Relaxed surfaces of CuMgZr2 (P4/mmm)

Miller indices refer to the conventional cell with roughly a = 3.2 Å, c = 8.4 Å. A slab's termination, or an adsorbate's site, needn't be the most stable one. Unless it was free, the lattice is the bulk crystal's, which may come from another functional.

A (001) slab (2 Cu, 2 Mg and 4 Zr atoms, net moment 0.6 μB), relaxed in r2SCAN with the first 5 atoms held:
8
Lattice="3.2166 0 0 0 3.2166 0 0 0 28.2883" pbc="T T F"
Mg 0 0 6.286
Zr 1.608 1.608 8.439
Cu 0 0 10.126
Zr 1.608 1.608 11.786
Mg 0 0 14.002
Zr 1.608 1.608 16.218
Cu 0 0 17.908
Zr 1.608 1.608 19.465

A (001) slab with H added as an adsorbate (8 Cu, 1 H, 8 Mg and 16 Zr atoms, net moment 1.3 μB), relaxed in r2SCAN with the first 20 atoms held:
33
Lattice="6.4332 0 0 0 6.4332 0 0 0 28.2883" pbc="T T F"
Mg 0 0 6.286
Mg 3.217 0 6.286
Mg 0 3.217 6.286
Mg 3.217 3.217 6.286
Zr 1.608 1.608 8.439
Zr 4.825 1.608 8.439
Zr 1.608 4.825 8.439
Zr 4.825 4.825 8.439
Cu 0 0 10.126
Cu 3.217 0 10.126
Cu 0 3.217 10.126
Cu 3.217 3.217 10.126
Zr 1.608 1.608 11.786
Zr 4.825 1.608 11.786
Zr 1.608 4.825 11.786
Zr 4.825 4.825 11.786
Mg 0 0 14.002
Mg 3.217 0 14.002
Mg 0 3.217 14.002
Mg 3.217 3.217 14.002
Zr 1.608 1.621 16.197
Zr 1.608 4.812 16.197
Zr 4.825 1.612 16.304
Zr 4.825 4.821 16.304
Cu 0.214 0 17.934
Cu 3.002 0 17.934
Cu 0.247 3.217 17.982
Cu 2.969 3.217 17.982
Zr 4.825 1.637 19.309
Zr 4.825 4.796 19.309
Zr 1.608 1.529 19.701
Zr 1.608 4.904 19.701
H 1.608 0 21.04

A (001) slab with H added as an adsorbate (8 Cu, 1 H, 8 Mg and 16 Zr atoms, net moment 2 μB), relaxed in r2SCAN with the first 20 atoms held:
33
Lattice="6.4332 0 0 0 6.4332 0 0 0 28.2883" pbc="T T F"
Mg 0 0 6.286
Mg 3.217 0 6.286
Mg 0 3.217 6.286
Mg 3.217 3.217 6.286
Zr 1.608 1.608 8.439
Zr 4.825 1.608 8.439
Zr 1.608 4.825 8.439
Zr 4.825 4.825 8.439
Cu 0 0 10.126
Cu 3.217 0 10.126
Cu 0 3.217 10.126
Cu 3.217 3.217 10.126
Zr 1.608 1.608 11.786
Zr 4.825 1.608 11.786
Zr 1.608 4.825 11.786
Zr 4.825 4.825 11.786
Mg 0 0 14.002
Mg 3.217 0 14.002
Mg 0 3.217 14.002
Mg 3.217 3.217 14.002
Zr 1.641 1.641 16.221
Zr 4.792 1.641 16.221
Zr 1.641 4.792 16.221
Zr 4.792 4.792 16.221
Cu 0 0 17.648
Cu 3.217 0 17.926
Cu 0 3.217 17.926
Cu 3.217 3.217 18.1
Zr 1.537 1.537 19.488
Zr 4.896 1.537 19.488
Zr 1.537 4.896 19.488
Zr 4.896 4.896 19.488
H 0 0 20.302

A (001) slab (8 Cu, 8 Mg and 16 Zr atoms, net moment 2.1 μB), relaxed in r2SCAN with the first 20 atoms held:
32
Lattice="6.4332 0 0 0 6.4332 0 0 0 28.2883" pbc="T T F"
Mg 0 0 6.286
Mg 3.217 0 6.286
Mg 0 3.217 6.286
Mg 3.217 3.217 6.286
Zr 1.608 1.608 8.439
Zr 4.825 1.608 8.439
Zr 1.608 4.825 8.439
Zr 4.825 4.825 8.439
Cu 0 0 10.126
Cu 3.217 0 10.126
Cu 0 3.217 10.126
Cu 3.217 3.217 10.126
Zr 1.608 1.608 11.786
Zr 4.825 1.608 11.786
Zr 1.608 4.825 11.786
Zr 4.825 4.825 11.786
Mg 0 0 14.002
Mg 3.217 0 14.002
Mg 0 3.217 14.002
Mg 3.217 3.217 14.002
Zr 1.608 1.611 16.177
Zr 1.608 4.822 16.177
Zr 4.825 1.611 16.313
Zr 4.825 4.822 16.313
Cu 0.211 0 17.932
Cu 3.006 0 17.932
Cu 0.219 3.217 17.952
Cu 2.998 3.217 17.952
Zr 4.825 1.611 19.351
Zr 4.825 4.822 19.351
Zr 1.608 1.598 19.637
Zr 1.608 4.835 19.637

A (001) slab with S added as an adsorbate (8 Cu, 8 Mg, 1 S and 16 Zr atoms, net moment 0.4 μB), relaxed in r2SCAN with the first 20 atoms held:
33
Lattice="6.4332 0 0 0 6.4332 0 0 0 28.2883" pbc="T T F"
Mg 0 0 6.286
Mg 3.217 0 6.286
Mg 0 3.217 6.286
Mg 3.217 3.217 6.286
Zr 1.608 1.608 8.439
Zr 4.825 1.608 8.439
Zr 1.608 4.825 8.439
Zr 4.825 4.825 8.439
Cu 0 0 10.126
Cu 3.217 0 10.126
Cu 0 3.217 10.126
Cu 3.217 3.217 10.126
Zr 1.608 1.608 11.786
Zr 4.825 1.608 11.786
Zr 1.608 4.825 11.786
Zr 4.825 4.825 11.786
Mg 0 0 14.002
Mg 3.217 0 14.002
Mg 0 3.217 14.002
Mg 3.217 3.217 14.002
Zr 1.631 1.631 16.235
Zr 4.803 1.631 16.235
Zr 1.631 4.803 16.235
Zr 4.803 4.803 16.235
Cu 0 0 17.688
Cu 3.217 0 17.974
Cu 0 3.217 17.974
Cu 3.217 3.217 17.981
Zr 1.617 1.617 19.533
Zr 4.817 1.617 19.533
Zr 1.617 4.817 19.533
Zr 4.817 4.817 19.533
S 0 0 20.787

A (001) slab (8 Cu, 8 Mg and 16 Zr atoms, net moment 2 μB), relaxed in r2SCAN with the first 20 atoms held:
32
Lattice="6.4332 0 0 0 6.4332 0 0 0 28.2883" pbc="T T F"
Mg 0 0 6.286
Mg 3.217 0 6.286
Mg 0 3.217 6.286
Mg 3.217 3.217 6.286
Zr 1.608 1.608 8.439
Zr 4.825 1.608 8.439
Zr 1.608 4.825 8.439
Zr 4.825 4.825 8.439
Cu 0 0 10.126
Cu 3.217 0 10.126
Cu 0 3.217 10.126
Cu 3.217 3.217 10.126
Zr 1.608 1.608 11.786
Zr 4.825 1.608 11.786
Zr 1.608 4.825 11.786
Zr 4.825 4.825 11.786
Mg 0 0 14.002
Mg 3.217 0 14.002
Mg 0 3.217 14.002
Mg 3.217 3.217 14.002
Zr 1.609 1.609 16.231
Zr 4.824 1.609 16.231
Zr 1.609 4.824 16.231
Zr 4.824 4.824 16.231
Cu 0 0 17.933
Cu 3.217 0 17.936
Cu 0 3.217 17.936
Cu 3.217 3.217 17.939
Zr 1.608 1.608 19.49
Zr 4.825 1.608 19.49
Zr 1.608 4.825 19.49
Zr 4.825 4.825 19.49
